Relaxed structures: P213 RhSi(110) on Amm2 KNbO3(010)

3 cells of RhSi(110) on 4 of KNbO3(010), with [1-11] along [100]; the film is strained by −0.5% and −2.1% in the plane and +1.4% along its normal. The learned potential PET-MAD placed the film on the substrate, for up to three pairs of terminations. DFT then relaxed up to 6 Å on each side of the interface, with the rest of the substrate held and the rest of the film rigid, and the same atoms of each slab alone.

The interface (28 K, 28 Nb, 84 O, 48 Rh and 48 Si atoms), relaxed in r2SCAN+rVV10:
236
Lattice="7.9309 0 0 0 11.4028 0 0 0 48" pbc="T T F"
O 1.984 1.568 7.046
O 5.949 1.568 7.046
O 1.984 7.27 7.046
O 5.949 7.27 7.046
K 0.002 0.03 8.012
K 3.967 0.03 8.012
K 0.002 5.731 8.012
K 3.967 5.731 8.012
O 0 3.104 8.302
O 3.965 3.104 8.302
O 0 8.806 8.302
O 3.965 8.806 8.302
Nb 1.982 2.7 8.401
Nb 5.948 2.7 8.401
Nb 1.982 8.402 8.401
Nb 5.948 8.402 8.401
O 1.983 4.515 9.631
O 5.948 4.515 9.631
O 1.983 10.216 9.631
O 5.948 10.216 9.631
O 1.982 1.567 9.834
O 5.947 1.567 9.834
O 1.982 7.269 9.834
O 5.947 7.269 9.834
Nb 1.997 5.601 11.148
Nb 5.963 5.601 11.148
Nb 1.997 11.302 11.148
Nb 5.963 11.302 11.148
O 3.964 0.091 11.172
O 7.929 0.091 11.172
K 0.003 2.858 11.197
K 3.969 2.858 11.197
O 3.964 5.793 11.172
O 7.929 5.793 11.172
K 0.003 8.559 11.197
K 3.969 8.559 11.197
O 1.983 1.504 12.589
O 5.948 1.504 12.589
O 1.983 4.355 12.564
O 5.948 4.355 12.564
O 1.983 7.205 12.589
O 5.948 7.205 12.589
O 1.983 10.056 12.564
O 5.948 10.056 12.564
Nb 1.983 2.756 13.997
Nb 5.948 2.756 13.997
O 0 2.938 13.997
O 3.965 2.938 13.997
K 0 5.684 13.997
K 3.965 5.684 13.997
Nb 1.983 8.457 13.997
Nb 5.948 8.457 13.997
O 0 8.639 13.997
O 3.965 8.639 13.997
K 0 11.385 13.997
K 3.965 11.385 13.997
O 1.983 1.504 15.405
O 5.948 1.504 15.405
O 1.983 4.355 15.431
O 5.948 4.355 15.431
O 1.983 7.205 15.405
O 5.948 7.205 15.405
O 1.983 10.056 15.431
O 5.948 10.056 15.431
O 0 0.087 16.839
O 3.965 0.087 16.839
K 0 2.833 16.839
K 3.965 2.833 16.839
Nb 1.983 5.606 16.839
Nb 5.948 5.606 16.839
O 0 5.788 16.839
O 3.965 5.788 16.839
K 0 8.534 16.839
K 3.965 8.534 16.839
Nb 1.983 11.308 16.839
Nb 5.948 11.308 16.839
O 1.983 4.355 18.247
O 5.948 4.355 18.247
O 1.983 10.056 18.247
O 5.948 10.056 18.247
O 1.983 1.504 18.272
O 5.948 1.504 18.272
O 1.983 7.205 18.272
O 5.948 7.205 18.272
Nb 1.983 2.756 19.68
Nb 5.948 2.756 19.68
O 0 2.938 19.68
O 3.965 2.938 19.68
K 0 5.684 19.68
K 3.965 5.684 19.68
Nb 1.983 8.457 19.68
Nb 5.948 8.457 19.68
O 0 8.639 19.68
O 3.965 8.639 19.68
K 0 11.385 19.68
K 3.965 11.385 19.68
O 5.955 1.432 21.118
O 1.971 1.467 21.146
O 5.95 7.14 21.104
O 1.967 4.333 21.201
O 5.952 4.294 21.183
O 1.981 7.184 21.153
O 1.985 10.024 21.169
O 5.945 9.986 21.196
Nb 1.977 11.381 22.446
K 0.006 2.859 22.46
K 3.971 2.864 22.455
Nb 1.994 5.711 22.494
Nb 5.948 5.661 22.466
K 0 8.551 22.498
K 3.948 8.56 22.494
Nb 5.951 11.329 22.492
O 0 0.039 22.609
O 3.962 0.072 22.593
O 3.962 5.75 22.56
O 7.922 5.784 22.605
O 5.978 1.515 23.939
O 5.815 7.247 23.893
O 1.998 10.075 24.049
O 1.992 1.423 24.087
O 2.028 4.395 24.067
O 5.961 4.455 24.105
O 1.996 7.151 24.128
O 5.886 10.103 24.134
Nb 5.975 2.836 25.172
Nb 2.011 2.889 25.181
Nb 5.953 8.467 25.235
O 7.852 8.562 25.218
O 0.044 3.007 25.33
O 4.009 2.97 25.333
Nb 1.987 8.689 25.265
K 3.981 0.089 25.402
K 0.043 5.74 25.378
O 3.912 8.617 25.544
K 3.997 5.772 25.562
K 7.887 0.058 25.791
O 6.119 7.067 26.668
O 6.053 1.853 26.834
O 1.523 9.498 26.973
O 2.062 2.562 27.139
Si 6.784 7.138 28.2
Si 1.357 3.485 28.306
Si 4.417 10.81 28.42
Si 6.025 1.83 28.505
Si 0.819 9.5 28.512
Rh 0.713 5.658 28.799
Rh 3.678 1.679 28.919
Si 3.166 5.639 28.924
Rh 6.297 9.373 28.867
Rh 7.615 0.308 29.531
Rh 4.876 4.095 29.555
Rh 2.309 7.874 29.579
Rh 7.566 3.128 29.74
Rh 5.024 6.953 29.802
Rh 2.433 10.709 29.818
Si 1.564 1.464 30.367
Si 6.78 5.293 30.356
Si 4.221 9.088 30.389
Rh 2.289 3.796 30.474
Rh 7.646 7.595 30.548
Rh 5.047 0.005 30.608
Si 4.23 2.354 31.1
Si 1.576 6.152 31.089
Si 6.932 9.953 31.086
Si 6.907 1.431 31.525
Si 4.234 5.232 31.53
Si 1.606 9.027 31.528
Si 0.594 3.678 32.174
Rh 6.104 3.665 32.153
Rh 3.46 7.452 32.172
Si 5.895 7.476 32.162
Rh 0.822 11.253 32.166
Si 3.257 11.271 32.195
Rh 2.405 2.148 32.811
Rh 7.692 5.946 32.835
Rh 5.059 9.726 32.842
Rh 5.052 1.192 33.202
Rh 2.416 4.981 33.168
Rh 7.704 8.787 33.188
Rh 7.702 1.955 33.829
Si 4.242 3.403 33.84
Rh 5.058 5.756 33.829
Si 1.599 7.204 33.84
Rh 2.414 9.557 33.829
Si 6.886 11.005 33.84
Si 1.598 0.434 34.44
Si 6.885 4.235 34.44
Si 4.242 8.036 34.44
Si 1.593 3.296 34.884
Si 6.881 7.097 34.884
Si 4.237 10.898 34.884
Rh 3.439 1.748 35.499
Si 5.905 1.743 35.499
Rh 0.795 5.548 35.499
Si 3.261 5.544 35.499
Si 0.618 9.345 35.499
Rh 6.083 9.349 35.499
Rh 7.685 0.214 36.119
Rh 5.042 4.015 36.119
Rh 2.398 7.816 36.119
Rh 7.692 3.071 36.483
Rh 5.049 6.872 36.483
Rh 2.405 10.673 36.483
Rh 5.045 0.035 37.155
Si 1.591 1.524 37.162
Rh 2.401 3.836 37.155
Si 6.879 5.325 37.162
Rh 7.689 7.637 37.155
Si 4.235 9.126 37.162
Si 4.213 2.337 37.781
Si 1.57 6.138 37.781
Si 6.857 9.938 37.781
Si 6.881 1.43 38.195
Si 4.238 5.231 38.195
Si 1.594 9.032 38.195
Rh 6.126 3.701 38.718
Rh 3.482 7.502 38.718
Rh 0.839 11.303 38.718
Si 0.655 3.685 39.003
Si 5.942 7.486 39.003
Si 3.299 11.287 39.003
Rh 2.397 2.141 39.549
Rh 7.684 5.942 39.549
Rh 5.041 9.743 39.549
Rh 5.06 1.284 39.755
Rh 2.416 5.085 39.755
Rh 7.703 8.886 39.755
Rh 7.682 1.9 40.437
Si 4.192 3.458 40.372
Rh 5.038 5.701 40.437
Si 1.548 7.258 40.372
Rh 2.394 9.502 40.437
Si 6.836 11.059 40.372
Si 1.56 0.365 40.967
Si 6.847 4.166 40.967
Si 4.203 7.967 40.967

The strained slab of P213 RhSi(110) alone (48 Rh and 48 Si atoms), relaxed in r2SCAN+rVV10:
96
Lattice="7.9309 0 0 0 11.4028 0 0 0 25.92" pbc="T T F"
Si 1.69 3.311 6.604
Si 6.978 7.112 6.604
Si 4.334 10.913 6.604
Rh 3.474 1.729 7.16
Si 5.869 1.813 7.179
Rh 0.831 5.53 7.16
Si 3.225 5.614 7.179
Rh 6.118 9.331 7.16
Si 0.581 9.415 7.179
Rh 7.573 0.239 7.861
Rh 4.929 4.04 7.861
Rh 2.286 7.841 7.861
Rh 7.673 3.082 8.06
Rh 5.03 6.883 8.06
Rh 2.386 10.684 8.06
Si 1.539 1.444 8.652
Si 6.827 5.245 8.652
Si 4.183 9.046 8.652
Rh 4.986 0.005 8.862
Rh 2.343 3.806 8.862
Rh 7.63 7.607 8.862
Si 4.214 2.319 9.386
Si 1.57 6.12 9.386
Si 6.858 9.921 9.386
Si 6.889 1.411 9.825
Si 4.245 5.212 9.825
Si 1.602 9.013 9.825
Si 0.586 3.649 10.464
Rh 6.093 3.629 10.462
Rh 3.449 7.43 10.462
Si 5.874 7.45 10.464
Rh 0.805 11.231 10.462
Si 3.23 11.251 10.464
Rh 2.396 2.112 11.114
Rh 7.684 5.913 11.114
Rh 5.04 9.714 11.114
Rh 5.049 1.167 11.489
Rh 2.405 4.968 11.489
Rh 7.692 8.769 11.489
Rh 7.691 1.936 12.124
Si 4.231 3.384 12.135
Rh 5.047 5.737 12.124
Si 1.588 7.185 12.135
Rh 2.403 9.537 12.124
Si 6.875 10.986 12.135
Si 1.587 0.415 12.736
Si 6.874 4.216 12.736
Si 4.231 8.017 12.736
Si 1.582 3.277 13.179
Si 6.87 7.078 13.179
Si 4.226 10.879 13.179
Rh 3.428 1.728 13.795
Si 5.894 1.724 13.794
Rh 0.784 5.529 13.795
Si 3.25 5.524 13.794
Si 0.607 9.325 13.794
Rh 6.072 9.33 13.795
Rh 7.674 0.194 14.414
Rh 5.031 3.995 14.414
Rh 2.387 7.796 14.414
Rh 7.681 3.052 14.778
Rh 5.038 6.853 14.778
Rh 2.394 10.654 14.778
Rh 5.034 0.015 15.45
Rh 2.39 3.816 15.45
Rh 7.678 7.617 15.45
Si 1.58 1.505 15.457
Si 6.868 5.306 15.457
Si 4.224 9.107 15.457
Si 4.202 2.317 16.076
Si 1.559 6.118 16.076
Si 6.846 9.919 16.076
Si 6.87 1.411 16.49
Si 4.227 5.212 16.49
Si 1.583 9.013 16.49
Rh 6.115 3.682 17.013
Rh 3.471 7.482 17.013
Rh 0.828 11.283 17.013
Si 0.644 3.666 17.298
Si 5.931 7.466 17.298
Si 3.288 11.268 17.298
Rh 2.386 2.122 17.844
Rh 7.673 5.923 17.844
Rh 5.03 9.724 17.844
Rh 5.049 1.264 18.05
Rh 2.405 5.065 18.05
Rh 7.692 8.866 18.05
Rh 7.671 1.881 18.732
Si 4.181 3.438 18.667
Rh 5.027 5.682 18.732
Si 1.537 7.239 18.667
Rh 2.383 9.483 18.732
Si 6.825 11.04 18.667
Si 1.549 0.346 19.262
Si 6.836 4.146 19.262
Si 4.192 7.947 19.262
